Relaxed point defects in GeWMgN4 (R3)

Each is one defect in a periodic cell, named by the atoms that it adds and removes. Nearby atoms may have rearranged, and its site needn't be the most stable one. Unless it was free, the lattice is the bulk crystal's, which may come from another functional.

Ga in place of one Mg atom (GaGe12Mg11N48W12, charge +1), relaxed in r2SCAN:
84
Lattice="7.2535 -4.1878 6.5029 -7.2535 -4.1878 6.5029 0 -8.3756 -6.5029" pbc="T T T"
N 0.384 -10.907 -2.446
Mg -1.698 -10.789 -2.427
Mg 2.924 -8.654 -2.415
N -2.399 -7.44 -2.414
N 1.999 -6.784 -2.447
Mg -1.216 -5.703 -2.427
W 1.26 -11.057 -0.809
W -2.969 -8.133 -0.788
W 1.676 -5.948 -0.81
N -2.342 -9.867 -0.673
N 2.466 -9.652 -0.654
N -0.16 -5.664 -0.641
N 0.099 -11.069 0.645
N 2.307 -6.922 0.629
W -4.351 -12.74 0.814
N -2.505 -12.489 0.827
Ge -1.734 -10.823 0.804
W 5.974 -9.952 0.817
Ge 2.996 -8.645 0.812
N 4.833 -8.49 0.81
N -2.419 -7.184 0.773
Ge -1.277 -5.672 0.838
N -2.319 -4.158 0.82
W -1.609 -2.43 0.813
N 4.859 -11.413 0.981
N -5.04 -11.035 0.959
N 0.211 -2.674 0.967
N -4.841 -13.725 2.302
N 7.091 -9.83 2.303
N -2.217 -1.51 2.305
N 2.484 -12.604 2.423
Mg 1.221 -11.012 2.41
Ge -5.594 -10.105 2.449
N -2.035 -9.905 2.411
N 2.371 -9.29 2.431
N -4.825 -8.407 2.42
Ga -2.916 -8.159 2.415
Mg 1.713 -6.006 2.412
N -0.363 -5.862 2.442
N 2.435 -4.105 2.403
Ge 1.313 -2.647 2.449
Ge 4.308 -12.377 2.458
N -0.127 -13.973 2.589
N 4.929 -5.666 2.589
N -4.81 -5.452 2.592
W -1.302 -5.803 4.04
Ge -1.264 -14.026 4.056
N -2.306 -12.497 4.056
W -1.611 -10.783 4.066
W 2.916 -8.552 4.063
N 4.757 -8.3 4.053
N -2.437 -7.311 4.112
Ge 5.533 -6.63 4.059
Ge -4.274 -4.445 4.067
N -2.432 -4.333 4.062
N 0.207 -11.019 4.216
N 2.213 -6.855 4.216
N -0.215 -5.747 5.53
N -2.228 -9.898 5.555
N 2.446 -9.552 5.557
N -4.801 -8.434 5.641
Mg 1.675 -14.386 5.66
N -0.391 -14.24 5.674
N 2.433 -12.49 5.681
Ge 1.326 -11.013 5.692
Ge -2.98 -8.204 5.675
Mg -6.05 -6.823 5.668
Ge 1.634 -5.913 5.692
N 5.28 -5.772 5.682
N -4.889 -5.107 5.681
N 2.33 -4.213 5.67
Mg 4.354 -3.904 5.666
N 0.399 -10.916 7.306
Mg -1.69 -10.772 7.343
Mg 2.913 -8.63 7.333
N -2.401 -7.435 7.261
N 1.994 -6.766 7.303
Mg -1.224 -5.708 7.329
W 1.279 -11.061 8.937
W -2.962 -8.115 8.919
W 1.697 -5.923 8.94
N 0.123 -11.082 10.375
N -2.419 -7.099 10.372
N 2.303 -6.914 10.387

Ga in place of one Mg atom (GaGe12Mg11N48W12, atomic moments summing to 0.9 μB), relaxed in r2SCAN:
84
Lattice="7.2535 -4.1878 6.5029 -7.2535 -4.1878 6.5029 0 -8.3756 -6.5029" pbc="T T T"
N 0.38 -10.915 -2.448
Mg -1.692 -10.786 -2.432
Mg 2.928 -8.657 -2.416
N -2.412 -7.405 -2.435
N 2.01 -6.788 -2.448
Mg -1.22 -5.705 -2.425
W 1.251 -11.059 -0.806
W -2.964 -8.122 -0.793
W 1.678 -5.954 -0.809
N -2.285 -9.852 -0.692
N 2.457 -9.649 -0.657
N -0.161 -5.683 -0.646
N 2.306 -6.923 0.639
N 0.102 -11.076 0.658
W -4.347 -12.743 0.812
N -2.504 -12.481 0.818
Ge -1.732 -10.808 0.794
W 5.975 -9.954 0.816
Ge 2.993 -8.646 0.812
N 4.83 -8.493 0.805
N -2.419 -7.183 0.788
Ge -1.276 -5.687 0.839
N -2.313 -4.164 0.816
W -1.612 -2.433 0.81
N 4.864 -11.42 0.97
N -5.046 -11.041 0.954
N 0.214 -2.661 0.958
N -4.834 -13.73 2.301
N 7.094 -9.828 2.302
N -2.225 -1.517 2.299
N 2.48 -12.613 2.409
Mg 1.223 -11.017 2.414
Ge -5.591 -10.106 2.449
N -2.059 -9.908 2.409
N 2.376 -9.302 2.429
N -4.834 -8.404 2.434
Ga -2.925 -8.157 2.418
Mg 1.712 -6.004 2.416
N -0.355 -5.844 2.448
N 2.437 -4.109 2.415
Ge 1.314 -2.65 2.446
Ge 4.308 -12.375 2.458
N -0.128 -13.987 2.587
N 4.955 -5.656 2.582
N -4.822 -5.44 2.591
N 4.758 -8.298 4.046
W -1.302 -5.804 4.043
Ge -1.263 -14.028 4.06
N -2.306 -12.501 4.056
W -1.618 -10.778 4.063
W 2.919 -8.559 4.063
N -2.431 -7.318 4.109
Ge 5.535 -6.625 4.059
Ge -4.272 -4.444 4.066
N -2.432 -4.328 4.06
N 0.208 -10.987 4.203
N 2.204 -6.863 4.213
N -0.217 -5.755 5.537
N -2.227 -9.894 5.562
N 2.448 -9.554 5.558
Mg 1.682 -14.378 5.662
N -0.381 -14.232 5.676
N 2.432 -12.492 5.683
Ge 1.32 -11.019 5.69
N -4.801 -8.439 5.654
Ge -2.977 -8.201 5.681
Mg -6.042 -6.826 5.67
Ge 1.63 -5.922 5.692
N 5.253 -5.776 5.683
N -4.883 -5.113 5.679
N 2.32 -4.218 5.675
Mg 4.342 -3.907 5.667
N 0.386 -10.916 7.31
Mg -1.691 -10.773 7.343
Mg 2.92 -8.64 7.332
N -2.409 -7.412 7.268
N 1.997 -6.777 7.303
Mg -1.227 -5.7 7.332
W 1.269 -11.057 8.94
W -2.96 -8.11 8.923
W 1.698 -5.931 8.938
N 0.125 -11.08 10.394
N -2.421 -7.098 10.387
N 2.303 -6.914 10.392

Ga in place of one Mg atom (GaGe12Mg11N48W12, charge +1), loosely relaxed in HSE06:
84
Lattice="7.2535 -4.1878 6.5029 -7.2535 -4.1878 6.5029 0 -8.3756 -6.5029" pbc="T T T"
N 0.397 -10.906 -2.449
Mg -1.696 -10.799 -2.425
Mg 2.932 -8.644 -2.413
N -2.404 -7.455 -2.414
N 1.989 -6.772 -2.45
Mg -1.226 -5.7 -2.423
W 1.254 -11.054 -0.807
W -2.963 -8.13 -0.783
W 1.676 -5.954 -0.811
N -2.349 -9.861 -0.666
N 2.461 -9.658 -0.65
N -0.154 -5.669 -0.633
N 0.088 -11.064 0.633
N 2.31 -6.93 0.617
W -4.358 -12.729 0.818
N -2.519 -12.476 0.831
Ge -1.741 -10.819 0.808
W 5.968 -9.964 0.823
Ge 2.995 -8.65 0.813
N 4.827 -8.508 0.814
N -2.417 -7.186 0.775
Ge -1.275 -5.676 0.841
N -2.301 -4.157 0.824
W -1.598 -2.433 0.818
N 4.865 -11.424 0.98
N -5.053 -11.034 0.957
N 0.217 -2.668 0.963
N -4.848 -13.71 2.297
N 7.085 -9.843 2.3
N -2.201 -1.513 2.301
N 2.497 -12.619 2.421
Mg 1.232 -11.018 2.402
Ge -5.602 -10.101 2.445
N -2.036 -9.913 2.418
N 2.378 -9.281 2.438
N -4.831 -8.407 2.418
Ga -2.92 -8.166 2.42
Mg 1.711 -5.992 2.405
N 2.443 -4.086 2.402
Ge 1.319 -2.635 2.444
Ge 4.316 -12.388 2.454
N -0.377 -5.858 2.452
N -0.119 -13.973 2.595
N 4.926 -5.658 2.596
N -4.817 -5.457 2.597
W -1.309 -5.81 4.049
Ge -1.258 -14.023 4.057
N -2.288 -12.49 4.061
W -1.601 -10.78 4.069
W 2.911 -8.541 4.068
N 4.745 -8.288 4.057
N -2.432 -7.318 4.113
Ge 5.53 -6.627 4.061
Ge -4.277 -4.448 4.069
N -2.44 -4.348 4.067
N 0.211 -11.011 4.213
N 2.201 -6.854 4.213
N -0.223 -5.757 5.528
N -2.211 -9.9 5.553
N 2.438 -9.537 5.553
N -4.789 -8.451 5.642
Mg 1.674 -14.373 5.653
N -0.403 -14.238 5.682
N 2.442 -12.473 5.678
Ge 1.332 -11.003 5.685
Ge -2.972 -8.214 5.673
Mg -6.038 -6.829 5.661
Ge 1.622 -5.914 5.687
N 5.285 -5.785 5.689
N -4.884 -5.096 5.687
N 2.309 -4.214 5.67
Mg 4.343 -3.912 5.66
N 0.414 -10.918 7.302
Mg -1.688 -10.785 7.348
Mg 2.922 -8.623 7.335
N -2.403 -7.45 7.261
N 1.985 -6.756 7.3
Mg -1.236 -5.703 7.333
W 1.277 -11.061 8.935
W -2.958 -8.112 8.92
W 1.698 -5.928 8.938
N 0.117 -11.082 10.361
N -2.412 -7.091 10.359
N 2.304 -6.921 10.374

Ga in place of one Mg atom (GaGe12Mg11N48W12, atomic moments summing to 0.9 μB), relaxed in HSE06:
84
Lattice="7.2535 -4.1878 6.5029 -7.2535 -4.1878 6.5029 0 -8.3756 -6.5029" pbc="T T T"
N 0.404 -10.911 -2.451
N -2.416 -7.407 -2.47
Mg -1.686 -10.784 -2.426
Mg 2.932 -8.648 -2.409
N 1.995 -6.772 -2.449
Mg -1.24 -5.726 -2.418
W 1.254 -11.064 -0.806
W -2.961 -8.108 -0.797
W 1.675 -5.958 -0.807
N -2.24 -9.841 -0.691
N 2.459 -9.665 -0.646
N -0.151 -5.684 -0.627
N 0.102 -11.089 0.644
N 2.309 -6.937 0.622
W -4.352 -12.724 0.819
N -2.518 -12.462 0.832
Ge -1.734 -10.792 0.781
W 5.967 -9.973 0.818
Ge 2.993 -8.657 0.818
N 4.825 -8.514 0.814
N -2.428 -7.188 0.818
Ge -1.286 -5.714 0.849
N -2.289 -4.169 0.818
W -1.594 -2.445 0.811
N 4.866 -11.435 0.961
N -5.053 -11.032 0.959
N 0.226 -2.663 0.965
N -4.838 -13.712 2.3
N 7.083 -9.846 2.295
N -2.216 -1.534 2.283
N 2.485 -12.639 2.381
Mg 1.234 -11.031 2.41
Ge -5.605 -10.097 2.447
N -2.055 -9.916 2.416
N 2.37 -9.289 2.437
N -4.84 -8.403 2.438
Ga -2.927 -8.157 2.422
Mg 1.71 -5.991 2.407
N 2.448 -4.091 2.405
Ge 1.325 -2.636 2.444
Ge 4.313 -12.391 2.456
N -0.367 -5.848 2.467
N -0.127 -13.982 2.596
N 4.938 -5.656 2.595
N -4.822 -5.449 2.605
Ge -1.258 -14.024 4.064
N -2.291 -12.495 4.065
W -1.615 -10.774 4.063
W 2.914 -8.543 4.063
N 4.749 -8.288 4.053
N -2.434 -7.324 4.121
Ge 5.533 -6.629 4.062
W -1.311 -5.812 4.051
Ge -4.272 -4.44 4.074
N -2.436 -4.342 4.067
N 0.197 -10.978 4.204
N 2.203 -6.854 4.209
N -0.226 -5.762 5.536
N -2.217 -9.898 5.561
N 2.422 -9.515 5.552
Mg 1.694 -14.344 5.655
N -0.394 -14.24 5.681
N 2.419 -12.454 5.667
Ge 1.323 -10.997 5.685
N -4.794 -8.451 5.659
Ge -2.975 -8.214 5.68
Mg -6.033 -6.826 5.667
Ge 1.618 -5.925 5.688
N 5.277 -5.786 5.686
N -4.879 -5.096 5.69
N 2.308 -4.225 5.664
Mg 4.338 -3.92 5.658
N 0.402 -10.896 7.314
Mg -1.693 -10.79 7.349
Mg 2.936 -8.635 7.337
N -2.404 -7.437 7.266
N 1.976 -6.777 7.296
Mg -1.241 -5.689 7.336
W 1.272 -11.053 8.939
W -2.954 -8.112 8.92
W 1.69 -5.939 8.932
N 0.12 -11.077 10.373
N -2.414 -7.092 10.363
N 2.302 -6.92 10.377
